Relaxed structures from a DFT study of a free-standing (010) film of 3 cation layers cut from β (C2/m) Ga2O3; indexed on a 12.2 × 3.0 × 5.8 Å cell, bare

They can include metastable forms, forms that only their symmetry keeps from distorting, and reference structures, such as a clean host or a free molecule. Many lattices were held, and may come from another functional. Learned potentials proposed many of the starting structures, and made any amorphous part.

A film (12 Ga and 18 O atoms), relaxed in r2SCAN+rVV10:
30
Lattice="5.8131 0 0 2.8975 11.8942 0 0 0 19.1" pbc="T T F"
O 4.328 3.242 6.98
O 2.897 10.459 7.685
Ga 3.898 4.764 7.902
O 5.584 9.937 7.941
O 5.246 6.115 8.085
Ga 4.977 2.001 8.159
O 2.296 5.579 8.42
Ga 5.394 8.05 8.408
Ga 4.303 11.307 8.397
O 0.921 1.318 8.495
Ga 7.277 10.259 8.738
O 3.987 0.592 8.849
O 7.114 8.29 9.041
Ga 6.356 4.958 9.346
O 4.749 3.792 9.45
O 3.964 8.101 9.65
Ga 2.357 6.935 9.753
O 1.599 3.602 10.059
O 4.726 11.3 10.251
Ga 1.436 1.634 10.362
O 7.791 10.575 10.605
Ga 4.409 0.586 10.704
Ga 3.319 3.842 10.691
O 6.416 6.314 10.68
Ga 3.736 9.891 10.941
O 3.467 5.777 11.015
O 3.128 1.955 11.159
Ga 4.814 7.129 11.198
O 5.816 1.433 11.415
O 4.384 8.65 12.12

A film (12 Ga and 18 O atoms), relaxed in r2SCAN+rVV10:
30
Lattice="5.8131 0 0 2.8975 11.8942 0 0 0 20.2" pbc="T T F"
O 3.622 4.073 7.012
O 5.967 1.948 7.636
Ga 4.333 2.602 7.789
O 3.059 1.247 8.042
Ga 3.749 5.317 8.293
O 5.376 9.723 8.364
O 5.269 6.402 8.635
Ga 5.831 11.396 8.846
Ga 1.429 1.875 8.859
O 2.213 6.052 8.993
Ga 5.42 8.187 9.31
O 4.634 3.946 9.506
Ga 6.371 4.999 9.535
O 1.728 3.503 9.763
O 1.592 0.383 9.984
O 7.114 11.514 10.214
O 6.98 8.394 10.436
Ga 2.337 6.898 10.665
O 4.075 7.952 10.694
Ga 3.289 3.71 10.889
O 6.495 5.846 11.208
Ga 7.278 10.023 11.34
Ga 2.875 0.501 11.352
O 3.439 5.495 11.565
O 3.331 2.174 11.835
Ga 4.959 6.58 11.907
O 5.648 10.649 12.156
Ga 4.373 9.295 12.41
O 2.74 9.95 12.563
O 5.085 7.825 13.188
